Relaxed surfaces of LaNb2N4 (Cmcm)

Miller indices refer to the conventional cell with roughly a = 3.2 Å, b = 10.4 Å, c = 10.7 Å. A slab's termination, or an adsorbate's site, needn't be the most stable one. Unless it was free, the lattice is the bulk crystal's, which may come from another functional.

A (130) slab with H added as an adsorbate (1 H, 8 La, 32 N and 16 Nb atoms), relaxed in r2SCAN with the first 28 atoms held:
57
Lattice="7.0608 0 0 0 10.5522 0 0 0 24.2988" pbc="T T F"
La 6.793 7.914 6.51
N 2.128 7.914 6.657
N 4.724 6.278 6.951
N 4.724 9.55 6.951
N 0.536 5.365 7.356
Nb 2.499 6.039 7.39
Nb 2.499 9.789 7.39
N 0.536 10.463 7.356
La 1.414 2.638 7.734
Nb 5.5 0.554 7.779
N 6 2.638 7.758
Nb 5.5 4.723 7.779
N 3.299 1.076 7.963
N 3.299 4.2 7.963
La 4.569 7.914 8.925
N 7.01 7.914 8.965
N 2.524 6.469 9.293
N 2.524 9.36 9.293
Nb 0.384 5.976 9.423
Nb 0.384 9.852 9.423
N 5.4 5.282 9.751
N 5.4 10.546 9.751
Nb 3.177 0.792 9.975
Nb 3.177 4.484 9.975
N 1.223 1.149 10.093
N 1.223 4.127 10.093
N 3.812 2.638 10.444
La 6.316 2.638 10.434
La 2.297 7.914 11.351
N 4.839 7.914 11.391
Nb 5.413 6.032 11.735
N 0.326 6.426 11.681
N 0.326 9.402 11.681
Nb 5.413 9.797 11.735
N 3.223 0.001 12.044
N 3.223 5.275 12.044
Nb 1.176 0.685 12.369
Nb 1.176 4.591 12.369
N 6.086 1.184 12.516
N 6.086 4.092 12.516
N 1.575 2.638 12.875
La 4.042 2.638 12.88
N 5.275 6.353 13.874
N 5.275 9.475 13.874
Nb 3.103 5.841 14.02
La 0.118 7.914 13.966
N 2.602 7.914 14.031
Nb 3.103 9.987 14.02
N 0.997 0.053 14.432
Nb 6.092 0.636 14.364
Nb 6.092 4.64 14.364
N 0.997 5.223 14.432
N 3.847 1.012 14.874
N 3.847 4.264 14.874
La 1.847 2.638 15.273
N 6.36 2.638 15.291
H 5.594 2.638 15.97

A (130) slab with H added as an adsorbate (1 H, 8 La, 32 N and 16 Nb atoms), relaxed in r2SCAN with the first 28 atoms held:
57
Lattice="7.0608 0 0 0 10.5522 0 0 0 24.2988" pbc="T T F"
La 6.793 7.914 6.51
N 2.128 7.914 6.657
N 4.724 6.278 6.951
N 4.724 9.55 6.951
N 0.536 5.365 7.356
Nb 2.499 6.039 7.39
Nb 2.499 9.789 7.39
N 0.536 10.463 7.356
La 1.414 2.638 7.734
Nb 5.5 0.554 7.779
N 6 2.638 7.758
Nb 5.5 4.723 7.779
N 3.299 1.076 7.963
N 3.299 4.2 7.963
La 4.569 7.914 8.925
N 7.01 7.914 8.965
N 2.524 6.469 9.293
N 2.524 9.36 9.293
Nb 0.384 5.976 9.423
Nb 0.384 9.852 9.423
N 5.4 5.282 9.751
N 5.4 10.546 9.751
Nb 3.177 0.792 9.975
Nb 3.177 4.484 9.975
N 1.223 1.149 10.093
N 1.223 4.127 10.093
N 3.812 2.638 10.444
La 6.316 2.638 10.434
La 2.289 7.92 11.345
N 4.835 7.923 11.394
N 0.319 6.437 11.688
N 0.32 9.404 11.688
Nb 5.407 6.034 11.755
Nb 5.4 9.813 11.76
N 3.228 5.257 12.046
N 3.223 10.541 12.066
Nb 1.18 0.681 12.357
Nb 1.167 4.587 12.366
N 6.099 1.202 12.486
N 6.085 4.092 12.504
N 1.596 2.645 12.831
La 4.041 2.646 12.878
N 5.245 6.35 13.861
La 0.052 7.929 13.942
N 5.266 9.531 13.886
Nb 3.136 5.806 14.016
N 2.59 8.029 14.004
Nb 3.101 9.918 14.029
N 1.027 0.104 14.443
Nb 6.18 0.74 14.371
Nb 6.102 4.555 14.39
N 0.981 5.201 14.445
N 3.806 4.254 14.851
N 3.866 1.043 15.01
N 6.402 2.652 15.119
La 1.723 2.72 15.261
H 4.18 1.496 15.869

A (130) slab with S added as an adsorbate (8 La, 32 N, 16 Nb and 1 S atoms), relaxed in r2SCAN with the first 28 atoms held:
57
Lattice="7.0608 0 0 0 10.5522 0 0 0 24.2988" pbc="T T F"
La 6.793 7.914 6.51
N 2.128 7.914 6.657
N 4.724 6.278 6.951
N 4.724 9.55 6.951
N 0.536 5.365 7.356
Nb 2.499 6.039 7.39
Nb 2.499 9.789 7.39
N 0.536 10.463 7.356
La 1.414 2.638 7.734
Nb 5.5 0.554 7.779
N 6 2.638 7.758
Nb 5.5 4.723 7.779
N 3.299 1.076 7.963
N 3.299 4.2 7.963
La 4.569 7.914 8.925
N 7.01 7.914 8.965
N 2.524 6.469 9.293
N 2.524 9.36 9.293
Nb 0.384 5.976 9.423
Nb 0.384 9.852 9.423
N 5.4 5.282 9.751
N 5.4 10.546 9.751
Nb 3.177 0.792 9.975
Nb 3.177 4.484 9.975
N 1.223 1.149 10.093
N 1.223 4.127 10.093
N 3.812 2.638 10.444
La 6.316 2.638 10.434
N 4.792 7.923 11.338
La 2.258 7.894 11.387
N 0.334 6.396 11.665
N 0.335 9.402 11.66
Nb 5.481 9.769 11.77
Nb 5.47 6.11 11.856
N 3.221 5.255 12.064
N 3.176 10.489 12.097
Nb 1.182 4.55 12.379
Nb 1 0.725 12.483
N 6.12 1.133 12.523
N 6.098 4.083 12.502
N 1.618 2.65 12.839
La 4.076 2.617 12.897
N 5.268 9.467 13.806
N 5.329 6.366 13.856
Nb 3.116 5.768 14.039
N 2.592 7.952 14.029
Nb 3.271 9.821 13.963
N 1.289 0.118 14.246
Nb 6.161 4.527 14.402
La 0.099 8.065 14.405
N 1.034 5.174 14.452
N 3.876 4.235 14.826
Nb 5.831 0.71 14.876
N 3.935 0.983 14.961
N 6.453 2.628 15.084
La 1.77 2.53 15.317
S 6.57 9.981 16.667

A (130) slab (8 La, 32 N and 16 Nb atoms), relaxed in r2SCAN with the first 28 atoms held:
56
Lattice="7.0608 0 0 0 10.5522 0 0 0 24.2988" pbc="T T F"
La 6.793 7.914 6.51
N 2.128 7.914 6.657
N 4.724 6.278 6.951
N 4.724 9.55 6.951
N 0.536 5.365 7.356
Nb 2.499 6.039 7.39
Nb 2.499 9.789 7.39
N 0.536 10.463 7.356
La 1.414 2.638 7.734
Nb 5.5 0.554 7.779
N 6 2.638 7.758
Nb 5.5 4.723 7.779
N 3.299 1.076 7.963
N 3.299 4.2 7.963
La 4.569 7.914 8.925
N 7.01 7.914 8.965
N 2.524 6.469 9.293
N 2.524 9.36 9.293
Nb 0.384 5.976 9.423
Nb 0.384 9.852 9.423
N 5.4 5.282 9.751
N 5.4 10.546 9.751
Nb 3.177 0.792 9.975
Nb 3.177 4.484 9.975
N 1.223 1.149 10.093
N 1.223 4.127 10.093
N 3.812 2.638 10.444
La 6.316 2.638 10.434
La 2.296 7.916 11.365
N 4.8 7.914 11.354
N 0.328 6.428 11.705
N 0.328 9.407 11.707
Nb 5.436 6.069 11.819
Nb 5.432 9.763 11.828
N 3.211 0.006 12.048
N 3.214 5.271 12.048
Nb 1.165 0.7 12.377
Nb 1.167 4.575 12.376
N 6.089 1.197 12.508
N 6.089 4.085 12.505
N 1.603 2.64 12.834
La 4.045 2.64 12.874
N 5.313 6.354 13.837
N 5.316 9.479 13.835
Nb 3.116 5.832 14.018
N 2.615 7.92 14.04
Nb 3.11 10 14.02
La 0.138 7.916 14.064
N 1.018 0.094 14.444
Nb 6.114 0.769 14.413
Nb 6.115 4.519 14.406
N 1.016 5.193 14.439
N 3.893 1.003 14.849
N 3.888 4.276 14.847
N 6.487 2.641 15.142
La 1.822 2.639 15.289
